Relaxed structures from a DFT study of the etch step (*Ge)2SiF2 + HF(g) → (*Ge)SiF3 + *GeH (HF breaking the Si-Ge back bond; once the site has reacted with 1 F2; Ge in place of two of the site's Si neighbours) on Si(100)-(2×1), with one F on each dimer atom

They can include metastable forms and reference structures, such as a clean host or a free molecule. Learned potentials proposed many of the starting structures, and made any amorphous part.

A slab (F11Ge2H17Si54), relaxed in r2SCAN+rVV10 with the first 32 atoms held:
84
Lattice="10.8715 0 0 0 10.8715 0 0 0 25" pbc="T T F"
H 0.806 0.806 6.004
H 6.24 0.804 6
H 1.912 1.912 6.004
H 7.35 1.914 6
H 3.523 3.523 6.004
H 8.957 3.522 6
H 4.63 4.63 6.004
H 10.068 4.632 6
H 0.804 6.24 6
H 6.241 6.241 6.004
H 1.914 7.35 6
H 7.348 7.348 6.004
H 3.522 8.957 6
H 8.959 8.959 6.004
H 4.632 10.068 6
H 10.066 10.066 6.004
Si 0 0 6.927
Si 5.436 0 6.927
Si 2.718 2.718 6.927
Si 8.154 2.718 6.927
Si 0 5.436 6.927
Si 5.436 5.436 6.927
Si 2.718 8.154 6.927
Si 8.154 8.154 6.927
Si 4.077 1.359 8.286
Si 9.513 1.359 8.286
Si 1.359 4.077 8.286
Si 6.795 4.077 8.286
Si 4.077 6.795 8.286
Si 9.513 6.795 8.286
Si 1.359 9.513 8.286
Si 6.795 9.513 8.286
Si 8.137 0.015 9.646
Si 5.459 2.693 9.642
Si 10.866 2.735 9.64
Si 8.16 5.425 9.64
Si 2.694 5.457 9.646
Si 0.018 8.134 9.646
Si 5.422 8.159 9.64
Si 2.729 10.869 9.641
Si 4.078 4.074 10.923
Si 9.512 9.507 10.942
Si 1.377 1.385 10.963
Si 9.516 4.084 11.03
Si 6.783 6.783 10.961
Si 4.071 9.508 11.027
Si 6.798 1.356 11.071
Si 1.353 6.792 11.076
Si 0.007 0.008 12.258
Si 2.753 2.751 12.301
Si 5.422 5.394 12.28
Si 8.151 8.144 12.281
Si 8.186 2.73 12.428
Si 10.829 5.44 12.446
Si 2.717 8.18 12.429
Si 5.426 10.838 12.427
Si 9.555 1.296 13.719
Si 4.016 1.36 13.705
Si 6.792 4.139 13.707
Si 6.852 9.472 13.73
Si 1.29 9.556 13.718
Ge 1.367 4.026 13.788
Ge 4.154 6.773 13.754
Si 9.456 6.849 13.761
Si 2.22 0.455 14.939
Si 0.486 2.138 14.95
Si 10.35 8.677 14.936
Si 8.654 10.372 14.924
Si 5.521 2.632 14.97
Si 7.657 5.94 14.966
Si 5.985 7.684 14.969
Si 2.543 5.64 15.079
F 1.541 6.856 15.348
F 6.563 1.602 15.612
F 4.805 3.344 16.193
F 10.705 5.094 16.336
F 2.631 0.076 16.439
F 0.085 2.492 16.486
F 2.983 5.16 16.516
F 7.944 5.506 16.48
F 5.581 8.067 16.47
F 10.638 8.424 16.487
F 8.361 10.688 16.465
H 10.631 4.266 16.758

A slab (F11Ge2H17Si54), relaxed in r2SCAN+rVV10 with the first 32 atoms held:
84
Lattice="10.8715 0 0 0 10.8715 0 0 0 25" pbc="T T F"
H 0.806 0.806 6.004
H 6.24 0.804 6
H 1.912 1.912 6.004
H 7.35 1.914 6
H 3.523 3.523 6.004
H 8.957 3.522 6
H 4.63 4.63 6.004
H 10.068 4.632 6
H 0.804 6.24 6
H 6.241 6.241 6.004
H 1.914 7.35 6
H 7.348 7.348 6.004
H 3.522 8.957 6
H 8.959 8.959 6.004
H 4.632 10.068 6
H 10.066 10.066 6.004
Si 0 0 6.927
Si 5.436 0 6.927
Si 2.718 2.718 6.927
Si 8.154 2.718 6.927
Si 0 5.436 6.927
Si 5.436 5.436 6.927
Si 2.718 8.154 6.927
Si 8.154 8.154 6.927
Si 4.077 1.359 8.286
Si 9.513 1.359 8.286
Si 1.359 4.077 8.286
Si 6.795 4.077 8.286
Si 4.077 6.795 8.286
Si 9.513 6.795 8.286
Si 1.359 9.513 8.286
Si 6.795 9.513 8.286
Si 8.139 0.017 9.647
Si 5.461 2.695 9.642
Si 10.866 2.731 9.64
Si 8.156 5.424 9.641
Si 2.696 5.46 9.646
Si 0.02 8.136 9.646
Si 5.419 8.16 9.641
Si 2.729 10.865 9.639
Si 4.08 4.075 10.924
Si 9.519 9.514 10.942
Si 1.371 1.371 10.96
Si 9.516 4.082 11.027
Si 6.769 6.777 10.963
Si 4.07 9.51 11.031
Si 6.798 1.357 11.071
Si 1.361 6.801 11.075
Si 0.009 0.004 12.281
Si 2.76 2.73 12.28
Si 5.402 5.401 12.302
Si 8.146 8.147 12.258
Si 8.186 2.729 12.429
Si 10.844 5.436 12.428
Si 2.714 8.196 12.446
Si 5.423 10.841 12.429
Si 9.553 1.303 13.731
Si 4.013 1.362 13.709
Si 6.792 4.138 13.708
Si 9.47 6.864 13.718
Si 6.859 9.471 13.717
Ge 1.38 3.999 13.751
Ge 4.129 6.788 13.788
Si 1.304 9.57 13.76
Si 7.698 5.935 14.94
Si 10.349 8.676 14.935
Si 8.654 10.371 14.924
Si 2.212 0.496 14.968
Si 0.469 2.171 14.969
Si 5.527 2.627 14.972
Si 6.015 7.671 14.95
Si 2.517 5.606 15.076
F 1.304 6.609 15.357
F 6.564 1.579 15.594
F 4.829 3.328 16.212
F 3.064 8.318 16.333
F 8.079 5.524 16.44
F 2.643 0.206 16.482
F 0.088 2.579 16.469
F 3.005 5.155 16.507
F 5.664 8.08 16.485
F 10.604 8.387 16.486
F 8.338 10.659 16.466
H 3.889 8.406 16.757

A slab (F11Ge2H17Si54), relaxed in r2SCAN+rVV10 with the first 32 atoms held:
84
Lattice="10.8715 0 0 0 10.8715 0 0 0 25" pbc="T T F"
H 0.806 0.806 6.004
H 6.24 0.804 6
H 1.912 1.912 6.004
H 7.35 1.914 6
H 3.523 3.523 6.004
H 8.958 3.522 6
H 4.63 4.63 6.004
H 10.068 4.632 6
H 0.804 6.24 6
H 6.241 6.241 6.004
H 7.348 7.348 6.004
H 1.914 7.35 6
H 3.522 8.958 6
H 8.959 8.959 6.004
H 4.632 10.068 6
H 10.066 10.066 6.004
Si 0 0 6.927
Si 5.436 0 6.927
Si 2.718 2.718 6.927
Si 8.154 2.718 6.927
Si 0 5.436 6.927
Si 5.436 5.436 6.927
Si 2.718 8.154 6.927
Si 8.154 8.154 6.927
Si 4.077 1.359 8.286
Si 9.513 1.359 8.286
Si 1.359 4.077 8.286
Si 6.795 4.077 8.286
Si 4.077 6.795 8.286
Si 9.513 6.795 8.286
Si 1.359 9.513 8.286
Si 6.795 9.513 8.286
Si 8.135 0.018 9.644
Si 0 2.731 9.646
Si 5.452 2.692 9.642
Si 8.174 5.418 9.621
Si 2.696 5.454 9.645
Si 0.018 8.131 9.643
Si 5.416 8.169 9.638
Si 2.724 0.008 9.662
Si 4.093 4.09 10.932
Si 6.824 6.805 10.912
Si 9.527 9.522 10.932
Si 1.392 1.42 11.006
Si 9.501 4.066 11.024
Si 4.053 9.494 11.049
Si 6.781 1.346 11.069
Si 1.339 6.774 11.07
Si 5.495 5.419 12.217
Si 0.016 0.005 12.267
Si 8.154 8.167 12.261
Si 8.171 2.71 12.425
Si 2.781 2.801 12.365
Si 10.802 5.428 12.433
Si 2.69 8.142 12.445
Si 5.406 10.84 12.439
Si 9.504 1.244 13.711
Si 4.015 1.364 13.745
Si 6.793 4.139 13.69
Ge 4.197 6.754 13.681
Si 9.436 6.853 13.732
Si 6.817 9.442 13.724
Si 1.285 9.536 13.734
Ge 1.277 4.002 13.819
H 3.53 5.623 14.47
Si 2.195 0.449 14.945
Si 0.41 2.078 14.946
Si 10.329 8.664 14.933
Si 8.606 10.338 14.924
Si 5.454 2.726 14.993
Si 7.66 5.929 14.957
Si 5.968 7.65 14.967
F 1.807 6.852 15.6
F 6.449 1.777 15.803
Si 1.459 5.313 15.789
F 4.637 3.575 16.06
F 10.825 5.324 16.274
F 2.599 0.079 16.449
F 0.073 2.456 16.467
F 8.005 5.506 16.458
F 5.557 8.045 16.46
F 10.622 8.363 16.476
F 8.294 10.68 16.453
F 2.354 4.763 16.95
